Relaxed structures from a DFT study of these cases:
- the reaction O-H* + Ru(chd)(CO)3 → O-Ru(CO)3(chd·H)* (Ru(chd)(CO)3 = tricarbonyl(1,3-cyclohexadiene)ruthenium) at a full inhibitor layer of bis(dimethylamino)dimethylsilane (bound by SiMe2(NMe2)2 + H* → SiC4H12N* + C2H7N; 2.1 per nm²), less one molecule per cell, on amorphous SiO2 with 4.1 OH per nm²
- the reaction Ru(chd)(CO)3 → Ru(chd)(CO)2* + CO (Ru(chd)(CO)3 = tricarbonyl(1,3-cyclohexadiene)ruthenium) at a full inhibitor layer of bis(dimethylamino)dimethylsilane (bound by SiMe2(NMe2)2 + H* → SiC4H12N* + C2H7N; 2.1 per nm²), less one molecule per cell, on amorphous SiO2 with 4.1 OH per nm²
- tricarbonyl(1,3-cyclohexadiene)ruthenium adsorbed on a full inhibitor layer of bis(dimethylamino)dimethylsilane (bound by SiMe2(NMe2)2 + H* → SiC4H12N* + C2H7N; 2.1 per nm²), less one molecule per cell, on amorphous SiO2 with 4.1 OH per nm²
- the reaction [C4H12NSi]* + Ru(chd)(CO)3 → [C4H12NSi]Ru(chd)(CO)2* + CO (Ru(chd)(CO)3 = tricarbonyl(1,3-cyclohexadiene)ruthenium) at a full inhibitor layer of bis(dimethylamino)dimethylsilane (bound by SiMe2(NMe2)2 + H* → SiC4H12N* + C2H7N; 2.1 per nm²), less one molecule per cell, on amorphous SiO2 with 4.1 OH per nm²
- the reaction O-H* + Ru(chd)(CO)3 → O-Ru(CO)3(chd·H)* (Ru(chd)(CO)3 = tricarbonyl(1,3-cyclohexadiene)ruthenium) at a full inhibitor layer of bis(dimethylamino)dimethylsilane (bound by SiMe2(NMe2)2 + H* → SiC4H12N* + C2H7N; 2.1 per nm²) on amorphous SiO2 with 4.1 OH per nm²
- the reaction [C4H12NSi]* + Ru(chd)(CO)3 → [C4H12NSi]Ru(chd)(CO)2* + CO (Ru(chd)(CO)3 = tricarbonyl(1,3-cyclohexadiene)ruthenium) at a full inhibitor layer of bis(dimethylamino)dimethylsilane (bound by SiMe2(NMe2)2 + H* → SiC4H12N* + C2H7N; 2.1 per nm²) on amorphous SiO2 with 4.1 OH per nm²
- tricarbonyl(1,3-cyclohexadiene)ruthenium adsorbed on a full inhibitor layer of bis(dimethylamino)dimethylsilane (bound by SiMe2(NMe2)2 + H* → SiC4H12N* + C2H7N; 2.1 per nm²) on amorphous SiO2 with 4.1 OH per nm²
- the reaction Ru(chd)(CO)3 → Ru(chd)(CO)2* + CO (Ru(chd)(CO)3 = tricarbonyl(1,3-cyclohexadiene)ruthenium) at a full inhibitor layer of bis(dimethylamino)dimethylsilane (bound by SiMe2(NMe2)2 + H* → SiC4H12N* + C2H7N; 2.1 per nm²) on amorphous SiO2 with 4.1 OH per nm²

They can include metastable forms and reference structures, such as a clean host or a free molecule. Learned potentials proposed many of the starting structures, and made any amorphous part.

A slab (C21H53N3O63RuSi32), relaxed in r2SCAN+rVV10 with the first 34 atoms held:
173
Lattice="12.0481 0 0 -0.1842 12.0409 0 0 0 35" pbc="T T F"
H 6.495 8.504 6
H 1.397 2.37 6.221
H 5.891 4.253 6.189
H 11.44 11.547 6.236
O 0.269 11.591 6.618
O 0.771 2.226 6.933
O 8.161 3.645 7.092
H 10.633 4.226 7.212
Si 6.606 3.958 7.436
Si 6.571 8.685 7.449
Si 0.771 0.764 7.654
O 7.192 10.182 7.743
H 2.94 4.14 7.884
Si 9.444 3.98 8.027
O 5.941 2.668 8.147
O 7.549 7.546 8.092
O 5.076 8.57 8.086
O 2.237 0.405 8.21
O 6.488 5.182 8.481
O 9.145 0.083 8.704
O 11.695 0.874 8.784
O 9.067 5.368 8.81
O 3.884 10.753 8.875
O 9.703 2.679 8.951
Si 7.654 6.183 8.968
Si 7.948 10.878 9.001
Si 3.326 0.06 9.346
Si 10.2 1.178 9.301
Si 4.285 9.267 9.312
O 8.806 9.659 9.647
O 2.968 8.441 9.835
O 6.863 11.426 10.101
O 5.329 9.28 10.562
O 2.308 11.819 10.685
Si 3.005 4.292 9.334
O 3.008 5.889 9.466
O 4.473 1.162 9.66
Si 5.363 2.515 9.666
O 4.375 3.741 9.991
O 1.792 3.598 10.162
O 7.307 6.464 10.515
Si 2.851 7.022 10.574
O 6.534 2.627 10.797
O 10.347 1.102 10.904
Si 9.188 9.473 11.215
O 1.415 6.8 11.29
O 10.672 10.014 11.455
O 11.731 3.258 11.593
O 4.141 7.031 11.573
Si 1.297 3.314 11.683
O 9.011 7.965 11.739
Si 7.097 11.493 11.705
O 9.04 3.162 11.82
Si 4.986 8.391 11.913
O 7.97 0.857 12.021
Si 10.452 2.342 11.957
Si 7.6 2.426 12.007
Si 7.682 7.06 11.961
Si 2.002 0.296 12.13
O 8.146 10.339 12.109
O 1.982 1.929 12.225
O 0.306 11.845 12.328
O 6.414 7.935 12.525
O 1.696 4.582 12.648
Si 1.157 6.123 12.747
O 5.85 11.361 12.731
Si 11.434 10.603 12.751
O 4.008 9.249 12.868
O 8.015 5.901 13.013
O 0.317 9.376 13.238
O 11.682 6.158 13.305
O 2.733 11.605 13.254
O 10.74 1.774 13.436
O 7.032 2.72 13.499
H 4.814 5.806 13.562
O 1.921 7.165 13.753
O 10.35 11.187 13.822
Si 3.357 10.271 13.944
H 5.075 4.151 14.101
Si 1.133 8.494 14.326
H 7.854 10.18 14.29
C 4.728 5.137 14.419
Si 5.923 11.309 14.384
Si 10.255 0.636 14.47
Si 8.516 5.734 14.55
O 8.69 0.925 14.747
H 3.664 5.066 14.657
O 9.195 4.283 14.752
Si 7.356 1.843 14.857
Si 11.271 6.531 14.859
O 9.683 6.832 14.864
O 2.289 9.476 14.874
O 7.107 10.33 14.881
O 4.531 10.721 14.941
O 6.161 0.759 14.998
O 0.008 7.905 15.328
H 8.817 3.774 15.492
O 7.282 5.997 15.542
H 5.098 8.145 15.664
O 11.758 5.361 15.83
O 11.048 0.711 15.863
Si 5.685 5.781 15.862
H 1.536 0.857 15.991
H 10.306 9.516 16.097
O 7.473 2.771 16.162
H 4.15 3.313 16.299
H 2.589 11.681 16.325
H 6.769 3.455 16.475
C 5.101 7.424 16.486
C 1.887 0.137 16.73
H 8.941 10.489 16.654
H 1.582 3.23 16.849
H 4.1 7.409 16.921
C 9.964 10.182 16.89
H 2.31 6.143 17.008
N 0.671 11.195 17.009
H 11.99 2.665 17.103
N 5.699 4.51 17.088
Si 11.064 11.665 17.102
H 5.796 7.814 17.234
C 4.536 3.637 17.266
Si 0.143 5.1 17.412
H 6.832 11.54 17.397
C 0.704 3.343 17.489
H 2.001 9.649 17.503
H 4.348 11.024 17.541
H 2.201 0.692 17.628
H 4.834 2.744 17.825
H 3.728 4.129 17.823
C 1.546 6.265 17.782
H 9.413 6.779 17.761
H 1.247 7.314 17.774
H 9.909 9.601 17.814
C 1.134 10.172 17.925
H 9.112 4.234 18.033
H 0.35 9.431 18.099
H 7.081 5.609 18.242
H 10.981 7.463 18.205
C 6.428 10.923 18.19
C 5.045 10.634 18.271
C 6.241 4.927 18.387
H 0.987 3.031 18.496
N 10.863 5.38 18.459
C 10.251 6.696 18.473
H 9.795 0.926 18.633
C 10.791 0.477 18.693
C 9.913 4.331 18.783
H 2.001 6.045 18.75
H 10.412 3.367 18.863
H 6.604 4.06 18.941
H 1.435 10.584 18.903
H 11.497 1.263 18.963
H 5.479 5.433 18.994
H 7.393 8.325 19.078
C 7.202 10.442 19.3
H 8.233 10.778 19.345
H 5.154 7.859 19.429
H 9.865 6.933 19.472
C 4.636 9.934 19.452
H 10.595 11.796 19.515
H 3.566 9.857 19.616
H 9.436 4.537 19.747
C 6.955 9.032 19.797
C 7.001 1.303 20.025
C 5.452 8.767 19.966
Ru 5.638 11.844 20.014
C 4.242 0.885 20.068
O 3.284 1.516 20.108
O 7.763 2.161 20.056
H 7.484 8.877 20.739
H 5.208 8.594 21.016
C 5.76 11.38 21.861
O 5.846 11.03 22.948

A slab (C21H53N3O63RuSi32), relaxed in r2SCAN+rVV10 with the first 34 atoms held:
173
Lattice="12.0481 0 0 -0.1842 12.0409 0 0 0 35" pbc="T T F"
H 6.495 8.504 6
H 1.397 2.37 6.221
H 5.891 4.253 6.189
H 11.44 11.547 6.236
O 0.269 11.591 6.618
O 0.771 2.226 6.933
O 8.161 3.645 7.092
H 10.633 4.226 7.212
Si 6.606 3.958 7.436
Si 6.571 8.685 7.449
Si 0.771 0.764 7.654
O 7.192 10.182 7.743
H 2.94 4.14 7.884
Si 9.444 3.98 8.027
O 5.941 2.668 8.147
O 7.549 7.546 8.092
O 5.076 8.57 8.086
O 2.237 0.405 8.21
O 6.488 5.182 8.481
O 9.145 0.083 8.704
O 11.695 0.874 8.784
O 9.067 5.368 8.81
O 3.884 10.753 8.875
O 9.703 2.679 8.951
Si 7.654 6.183 8.968
Si 7.948 10.878 9.001
Si 3.326 0.06 9.346
Si 10.2 1.178 9.301
Si 4.285 9.267 9.312
O 8.806 9.659 9.647
O 2.968 8.441 9.835
O 6.863 11.426 10.101
O 5.329 9.28 10.562
O 2.308 11.819 10.685
Si 3.009 4.298 9.333
O 3.019 5.894 9.464
O 4.471 1.163 9.659
Si 5.361 2.515 9.664
O 4.376 3.743 9.989
O 1.797 3.616 10.169
O 7.312 6.459 10.518
Si 2.857 7.024 10.575
O 6.534 2.63 10.788
O 10.343 1.087 10.904
Si 9.184 9.473 11.218
O 1.415 6.807 11.282
O 10.671 10.006 11.463
O 11.726 3.257 11.567
O 4.137 7.034 11.585
Si 1.29 3.322 11.683
Si 7.091 11.5 11.705
O 9.047 3.162 11.766
O 9.005 7.965 11.752
Si 10.452 2.342 11.938
Si 4.98 8.397 11.918
O 7.949 0.869 12.043
Si 7.605 2.444 11.992
Si 7.676 7.058 11.966
Si 1.996 0.299 12.13
O 8.15 10.353 12.105
O 1.973 1.935 12.223
O 0.297 11.852 12.32
O 6.413 7.942 12.519
O 1.65 4.593 12.662
Si 1.133 6.143 12.737
O 5.837 11.351 12.715
Si 11.421 10.616 12.755
O 4.005 9.256 12.875
O 7.984 5.896 13.026
O 11.641 6.225 13.261
O 0.301 9.398 13.269
O 2.716 11.603 13.259
O 10.746 1.794 13.426
O 7.08 2.806 13.483
H 4.914 5.449 13.612
O 1.891 7.172 13.76
O 10.33 11.209 13.815
Si 3.362 10.281 13.955
Si 1.124 8.509 14.342
H 7.9 10.294 14.311
Si 5.926 11.349 14.371
Si 10.256 0.66 14.467
H 4.865 3.948 14.53
O 9.33 4.165 14.529
Si 8.558 5.599 14.512
C 4.691 5.024 14.594
O 8.703 0.978 14.764
Si 7.369 1.909 14.834
H 3.627 5.188 14.781
Si 11.253 6.553 14.83
O 6.173 0.818 14.92
O 9.65 6.752 14.916
H 5.839 8.092 14.925
O 2.294 9.476 14.885
O 7.127 10.396 14.877
O 4.536 10.761 14.938
H 10.18 4.134 14.989
O -0.015 7.905 15.338
O 7.35 5.543 15.567
O 11.737 5.297 15.711
O 11.079 0.729 15.844
Si 5.725 5.843 15.898
C 5.547 7.684 15.893
H 1.666 0.701 16.124
H 7.459 3.725 16.143
H 4.513 7.98 16.089
O 7.291 2.772 16.186
H 10.125 9.604 16.223
H 1.76 3.292 16.287
H 6.184 8.174 16.632
H 2.583 11.429 16.573
H 4.214 3.566 16.746
H 0.228 2.573 16.755
H 8.817 10.672 16.753
H 2.465 6.117 16.945
C 1.706 11.999 16.89
C 9.822 10.316 16.994
C 0.991 3.287 17.066
N 0.58 11.097 17.067
Si 11.024 11.727 17.135
Si 0.307 4.992 17.246
H 4.858 0.34 17.301
N 5.372 5.181 17.43
H 10.109 3.419 17.513
H 1.289 7.25 17.614
H 1.798 9.472 17.573
H 7.345 0.658 17.663
C 4.658 3.943 17.667
H 9.079 4.853 17.682
C 1.637 6.219 17.654
H 2.162 0.492 17.816
H 9.747 9.775 17.941
H 1.449 2.93 17.99
H 0.089 9.274 17.988
C 0.91 9.993 17.95
C 5.218 11.768 18.009
H 5.322 3.162 18.06
C 9.886 4.274 18.156
C 6.609 11.939 18.204
H 3.851 4.096 18.395
N 11.073 5.086 18.374
H 6.552 6.614 18.421
H 4.995 8.804 18.457
H 9.841 1.108 18.638
C 5.998 5.698 18.633
H 7.282 9.131 18.585
C 10.85 0.687 18.665
H 2.044 6.031 18.651
H 10.059 6.923 18.718
H 11.549 1.516 18.794
H 3.502 10.838 18.898
C 4.587 10.853 18.917
H 1.132 10.316 18.981
H 9.5 3.882 19.104
H 6.7 4.972 19.065
C 10.796 6.252 19.19
C 5.243 9.529 19.241
C 7.166 11.15 19.265
H 5.247 5.929 19.4
H 11.707 6.82 19.374
C 6.764 9.693 19.374
H 8.191 11.374 19.544
H 10.921 0.057 19.556
Ru 5.753 0.444 20.055
C 4.168 1.504 20.16
O 3.183 2.092 20.2
H 10.388 5.948 20.16
H 4.816 9.137 20.166
H 7.116 9.286 20.324
C 6.906 1.91 20.485
O 7.616 2.779 20.727
C 5.475 11.635 21.761
O 5.435 11.058 22.75

A slab (C21H53N3O63RuSi32), relaxed in r2SCAN+rVV10 with the first 34 atoms held:
173
Lattice="12.0481 0 0 -0.1842 12.0409 0 0 0 35" pbc="T T F"
H 6.495 8.504 6
H 1.397 2.37 6.221
H 5.891 4.253 6.189
H 11.44 11.547 6.236
O 0.269 11.591 6.618
O 0.771 2.226 6.933
O 8.161 3.645 7.092
H 10.633 4.226 7.212
Si 6.606 3.958 7.436
Si 6.571 8.685 7.449
Si 0.771 0.764 7.654
O 7.192 10.182 7.743
H 2.94 4.14 7.884
Si 9.444 3.98 8.027
O 5.941 2.668 8.147
O 7.549 7.546 8.092
O 5.076 8.57 8.086
O 2.237 0.405 8.21
O 6.488 5.182 8.481
O 9.145 0.083 8.704
O 11.695 0.874 8.784
O 9.067 5.368 8.81
O 3.884 10.753 8.875
O 9.703 2.679 8.951
Si 7.654 6.183 8.968
Si 7.948 10.878 9.001
Si 3.326 0.06 9.346
Si 10.2 1.178 9.301
Si 4.285 9.267 9.312
O 8.806 9.659 9.647
O 2.968 8.441 9.835
O 6.863 11.426 10.101
O 5.329 9.28 10.562
O 2.308 11.819 10.685
Si 3.005 4.293 9.334
O 3.008 5.889 9.465
O 4.473 1.162 9.66
Si 5.363 2.515 9.666
O 4.375 3.741 9.991
O 1.793 3.601 10.164
O 7.307 6.463 10.516
Si 2.851 7.022 10.574
O 6.534 2.628 10.797
O 10.347 1.102 10.904
Si 9.188 9.473 11.215
O 1.416 6.799 11.291
O 10.673 10.014 11.454
O 11.73 3.257 11.593
O 4.142 7.03 11.573
Si 1.297 3.315 11.685
O 9.012 7.965 11.739
Si 7.097 11.493 11.705
O 9.04 3.162 11.819
Si 4.986 8.39 11.913
O 7.969 0.857 12.021
Si 10.452 2.342 11.957
Si 7.599 2.426 12.006
Si 7.682 7.06 11.962
Si 2.002 0.297 12.131
O 8.147 10.34 12.109
O 1.983 1.93 12.226
O 0.306 11.847 12.327
O 6.414 7.936 12.525
O 1.692 4.581 12.653
Si 1.155 6.124 12.748
Si 11.435 10.603 12.749
O 5.849 11.36 12.73
O 4.008 9.248 12.867
O 8.015 5.901 13.014
O 0.321 9.378 13.236
O 11.679 6.164 13.302
O 2.733 11.604 13.254
O 10.739 1.773 13.436
O 7.032 2.721 13.499
H 4.837 5.792 13.549
O 1.919 7.165 13.755
O 10.351 11.187 13.822
Si 3.357 10.27 13.943
H 5.063 4.138 14.104
Si 1.133 8.496 14.326
H 7.859 10.186 14.295
C 4.731 5.132 14.411
Si 5.923 11.309 14.382
Si 10.255 0.635 14.469
H 3.664 5.082 14.64
Si 8.517 5.73 14.55
O 8.689 0.923 14.744
O 9.2 4.28 14.743
Si 7.356 1.842 14.856
Si 11.268 6.535 14.858
O 9.68 6.832 14.867
O 2.29 9.475 14.875
O 7.107 10.33 14.88
O 4.532 10.72 14.941
O 6.16 0.759 14.995
O 0.005 7.91 15.326
H 8.834 3.773 15.489
O 7.284 5.982 15.547
H 5.184 8.154 15.665
O 11.761 5.366 15.825
O 11.046 0.711 15.863
Si 5.684 5.772 15.858
H 1.536 0.85 15.956
H 10.303 9.521 16.089
O 7.475 2.768 16.162
H 4.14 3.313 16.287
H 2.596 11.687 16.311
H 6.769 3.447 16.474
C 5.104 7.421 16.473
C 1.889 0.143 16.707
H 8.945 10.489 16.67
H 1.582 3.249 16.805
H 4.074 7.43 16.834
C 9.971 10.18 16.89
H 2.308 6.144 17.047
N 0.679 11.198 16.998
H 12.002 2.662 17.076
N 5.687 4.505 17.086
Si 11.071 11.664 17.099
C 4.522 3.633 17.257
H 5.754 7.777 17.276
Si 0.137 5.097 17.408
H 6.797 11.388 17.381
C 0.713 3.344 17.461
H 2.011 9.656 17.501
H 4.312 10.885 17.54
H 2.198 0.713 17.597
H 4.815 2.737 17.814
H 3.713 4.124 17.812
C 1.527 6.269 17.803
H 9.432 6.807 17.792
H 1.227 7.316 17.783
H 9.928 9.592 17.811
C 1.149 10.187 17.924
H 9.076 4.274 17.964
H 0.365 9.451 18.116
H 7.059 5.606 18.249
C 6.392 10.794 18.191
H 10.998 7.448 18.304
C 5.008 10.513 18.281
C 6.221 4.921 18.388
H 1.013 3.021 18.46
N 10.849 5.356 18.45
C 10.253 6.678 18.516
H 9.802 0.903 18.646
C 10.804 0.47 18.696
H 10.359 3.332 18.736
C 9.879 4.309 18.716
H 1.963 6.055 18.782
H 6.585 4.054 18.942
H 1.46 10.614 18.892
H 11.502 1.265 18.959
H 5.455 5.422 18.992
H 7.368 8.223 19.181
C 7.168 10.346 19.312
H 8.199 10.682 19.344
H 9.848 6.87 19.518
H 5.122 7.775 19.5
C 4.599 9.847 19.481
H 10.626 11.787 19.516
H 3.529 9.774 19.648
H 9.408 4.466 19.692
C 6.964 1.23 19.933
O 7.719 2.095 19.917
C 6.918 8.957 19.863
C 4.2 0.799 20.027
C 5.414 8.693 20.024
Ru 5.603 11.77 19.988
O 3.24 1.428 20.06
H 7.435 8.844 20.818
H 5.16 8.537 21.075
C 5.746 11.364 21.847
O 5.845 11.044 22.942

A slab (C12H45N3O60Si32), relaxed in r2SCAN+rVV10 with the first 34 atoms held:
152
Lattice="12.0481 0 0 -0.1842 12.0409 0 0 0 27.5" pbc="T T F"
H 6.495 8.504 6
H 1.397 2.37 6.221
H 5.891 4.253 6.189
H 11.44 11.547 6.235
O 0.269 11.591 6.618
O 0.771 2.226 6.933
O 8.161 3.645 7.092
H 10.633 4.226 7.212
Si 6.606 3.958 7.436
Si 6.571 8.685 7.449
Si 0.771 0.764 7.654
O 7.192 10.182 7.743
H 2.94 4.14 7.884
Si 9.444 3.98 8.027
O 5.941 2.668 8.148
O 7.549 7.546 8.092
O 5.076 8.57 8.086
O 2.237 0.405 8.21
O 6.488 5.182 8.481
O 9.145 0.083 8.704
O 11.695 0.874 8.784
O 9.067 5.368 8.81
O 3.884 10.753 8.875
O 9.703 2.679 8.951
Si 7.654 6.183 8.968
Si 7.948 10.878 9
Si 3.326 0.06 9.347
Si 10.2 1.178 9.301
Si 4.285 9.267 9.312
O 8.806 9.659 9.647
O 2.968 8.441 9.835
O 6.863 11.426 10.101
O 5.329 9.28 10.562
O 2.308 11.819 10.685
Si 3.007 4.293 9.334
O 3.012 5.89 9.465
O 4.473 1.162 9.66
Si 5.364 2.514 9.666
O 4.376 3.741 9.991
O 1.795 3.604 10.166
O 7.308 6.462 10.517
Si 2.853 7.022 10.573
O 6.537 2.627 10.794
O 10.348 1.098 10.904
Si 9.189 9.472 11.214
O 1.417 6.8 11.289
O 10.674 10.013 11.448
O 11.732 3.254 11.59
O 4.141 7.033 11.575
Si 1.297 3.315 11.686
O 9.011 7.963 11.739
Si 7.096 11.489 11.706
O 9.045 3.159 11.816
Si 4.983 8.395 11.915
O 7.969 0.854 12.02
Si 10.455 2.337 11.957
Si 7.604 2.423 12.001
Si 7.679 7.062 11.963
Si 2.003 0.298 12.131
O 8.15 10.339 12.109
O 1.985 1.932 12.227
O 0.305 11.85 12.322
O 6.412 7.939 12.525
O 1.683 4.583 12.657
Si 1.149 6.127 12.745
Si 11.437 10.603 12.741
O 5.851 11.351 12.732
O 4.001 9.251 12.867
O 8.004 5.907 13.023
O 0.328 9.379 13.22
O 11.668 6.177 13.289
O 2.729 11.606 13.258
O 10.744 1.77 13.437
O 7.043 2.72 13.494
H 4.911 5.78 13.466
O 1.912 7.164 13.757
O 10.355 11.181 13.818
Si 3.356 10.272 13.949
H 5.12 4.128 14.03
C 4.774 5.121 14.323
Si 1.13 8.501 14.32
H 7.862 10.189 14.31
Si 5.921 11.302 14.387
Si 10.263 0.628 14.469
H 3.699 5.071 14.511
Si 8.509 5.737 14.558
O 8.699 0.919 14.747
Si 7.362 1.832 14.847
O 9.197 4.292 14.764
Si 11.261 6.548 14.844
O 9.673 6.84 14.867
O 2.283 9.478 14.875
O 7.101 10.32 14.885
O 4.529 10.719 14.945
O 6.161 0.759 14.98
O -0.007 7.923 15.317
H 8.789 3.767 15.477
O 7.276 5.987 15.56
O 11.768 5.375 15.802
Si 5.665 5.764 15.807
H 5.429 8.19 15.782
O 11.061 0.696 15.861
H 1.592 0.786 16.049
O 7.471 2.771 16.146
H 10.217 9.518 16.131
H 4.087 3.326 16.162
H 3.928 7.459 16.35
H 6.739 3.437 16.43
C 5.016 7.393 16.406
H 2.607 11.597 16.484
H 8.891 10.545 16.691
C 1.888 0.074 16.82
H 1.546 3.222 16.76
C 9.905 10.204 16.919
H 11.963 2.647 17.033
N 5.635 4.475 17.017
C 4.453 3.619 17.145
H 2.324 6.104 17.098
N 0.642 11.152 17.053
Si 11.044 11.658 17.112
C 0.68 3.322 17.419
Si 0.123 5.082 17.381
H 5.317 7.606 17.435
H 1.927 9.565 17.525
H 2.157 0.642 17.726
H 4.718 2.707 17.689
H 3.641 4.114 17.692
C 1.515 6.233 17.822
H 9.407 6.785 17.755
H 1.226 7.283 17.793
H 9.051 4.285 17.881
H 9.84 9.639 17.852
C 1.062 10.091 17.947
H 0.258 9.364 18.077
H 7.01 5.513 18.229
H 10.976 7.429 18.246
C 6.16 4.838 18.336
H 0.978 2.992 18.416
N 10.824 5.339 18.415
C 10.232 6.664 18.473
H 9.758 0.92 18.62
C 9.841 4.298 18.646
C 10.764 0.497 18.69
H 10.313 3.317 18.654
H 1.912 6.015 18.816
H 11.455 1.3 18.946
H 6.504 3.942 18.863
H 1.353 10.461 18.943
H 5.398 5.329 18.953
H 9.836 6.869 19.476
H 10.579 11.826 19.52
H 9.356 4.445 19.618

A slab (C12H45N3O60Si32), relaxed in r2SCAN+rVV10 with the first 34 atoms held:
152
Lattice="12.0481 0 0 -0.1842 12.0409 0 0 0 27.5" pbc="T T F"
H 6.495 8.504 6
H 1.397 2.37 6.221
H 5.891 4.253 6.189
H 11.44 11.547 6.235
O 0.269 11.591 6.618
O 0.771 2.226 6.933
O 8.161 3.645 7.092
H 10.633 4.226 7.212
Si 6.606 3.958 7.436
Si 6.571 8.685 7.449
Si 0.771 0.764 7.654
O 7.192 10.182 7.743
H 2.94 4.14 7.884
Si 9.444 3.98 8.027
O 5.941 2.668 8.148
O 7.549 7.546 8.092
O 5.076 8.57 8.086
O 2.237 0.405 8.21
O 6.488 5.182 8.481
O 9.145 0.083 8.704
O 11.695 0.874 8.784
O 9.067 5.368 8.81
O 3.884 10.753 8.875
O 9.703 2.679 8.951
Si 7.654 6.183 8.968
Si 7.948 10.878 9
Si 3.326 0.06 9.347
Si 10.2 1.178 9.301
Si 4.285 9.267 9.312
O 8.806 9.659 9.647
O 2.968 8.441 9.835
O 6.863 11.426 10.101
O 5.329 9.28 10.562
O 2.308 11.819 10.685
Si 3.018 4.303 9.336
O 3.023 5.897 9.48
O 4.475 1.163 9.663
Si 5.368 2.514 9.667
O 4.387 3.744 9.991
O 1.808 3.618 10.172
O 7.316 6.459 10.522
Si 2.852 7.029 10.591
O 6.553 2.63 10.791
O 10.335 1.069 10.9
Si 9.195 9.472 11.214
O 1.412 6.804 11.301
O 11.734 3.239 11.546
O 10.68 10.012 11.454
O 4.132 7.042 11.601
Si 1.301 3.324 11.685
O 9.011 7.964 11.743
Si 7.098 11.482 11.706
Si 10.489 2.3 11.937
O 9.07 3.146 11.861
Si 4.967 8.413 11.922
O 7.973 0.85 12.018
Si 7.601 2.411 12.008
Si 7.659 7.091 11.965
Si 2.004 0.305 12.132
O 8.164 10.347 12.108
O 1.985 1.94 12.223
O 0.301 11.864 12.304
O 6.413 7.994 12.506
O 1.637 4.591 12.671
Si 11.448 10.611 12.742
O 5.859 11.351 12.735
Si 1.118 6.142 12.759
O 3.978 9.283 12.852
O 7.925 5.963 13.069
O 0.351 9.397 13.213
O 11.628 6.217 13.289
O 2.718 11.621 13.271
O 10.782 1.775 13.423
O 7.079 2.74 13.504
H 9.331 3.897 13.569
O 1.883 7.165 13.781
O 10.378 11.19 13.832
Si 3.353 10.288 13.959
Si 1.12 8.516 14.334
H 7.921 10.259 14.356
Si 5.942 11.306 14.392
Si 10.31 0.644 14.479
O 9.318 4.244 14.472
Si 8.531 5.661 14.544
H 4.789 6.811 14.596
O 8.747 0.936 14.749
Si 7.405 1.854 14.865
Si 11.237 6.571 14.86
O 9.634 6.797 14.947
O 2.286 9.485 14.886
O 7.115 10.305 14.882
O 4.542 10.733 14.941
O 6.225 0.756 14.981
H 5.832 8.14 15.127
O -0.05 7.963 15.312
C 5.191 7.327 15.473
O 7.381 5.539 15.655
O 11.156 0.755 15.835
O 11.778 5.4 15.791
H 1.96 3.509 16.045
H 4.353 7.776 16.013
H 7.519 3.708 16.078
H 4.651 4.215 16.111
H 1.828 0.709 16.216
O 7.389 2.754 16.187
H 10.072 9.714 16.401
H 0.494 2.643 16.491
Si 6.096 6.135 16.562
H 2.679 11.384 16.656
C 1.23 3.367 16.848
H 7.464 8.512 16.851
H 8.863 10.898 16.915
C 5.042 4.679 17.02
H 2.353 6.426 16.954
C 1.816 11.978 16.967
C 9.848 10.482 17.145
N 0.648 11.119 17.095
H 10.116 3.526 17.17
Si 0.408 4.976 17.239
Si 11.127 11.826 17.177
H 1.777 9.415 17.539
H 5.583 3.905 17.565
H 4.189 4.997 17.623
H 1.749 2.939 17.707
H 9.2 4.943 17.705
C 1.635 6.27 17.764
C 7.555 8.056 17.839
H 2.27 0.434 17.913
C 0.922 9.97 17.94
C 9.96 4.206 18.011
N 6.689 6.9 17.967
H 1.155 7.228 17.966
H 8.612 7.792 17.988
H 0.064 9.297 17.959
H 9.766 9.993 18.118
N 11.203 4.85 18.402
H 11.665 1.775 18.64
H 7.295 8.823 18.58
C 11.041 0.88 18.656
H 9.998 1.205 18.7
H 2.198 5.975 18.653
H 9.542 3.625 18.841
H 1.169 10.247 18.979
H 6.068 5.445 19.345
C 6.725 6.312 19.288
H 10.316 6.551 19.311
C 11.036 5.745 19.525
H 11.257 0.334 19.578
H 7.738 5.99 19.57
H -0.065 6.206 19.803
H 6.39 7.039 20.039
H 10.659 5.199 20.399
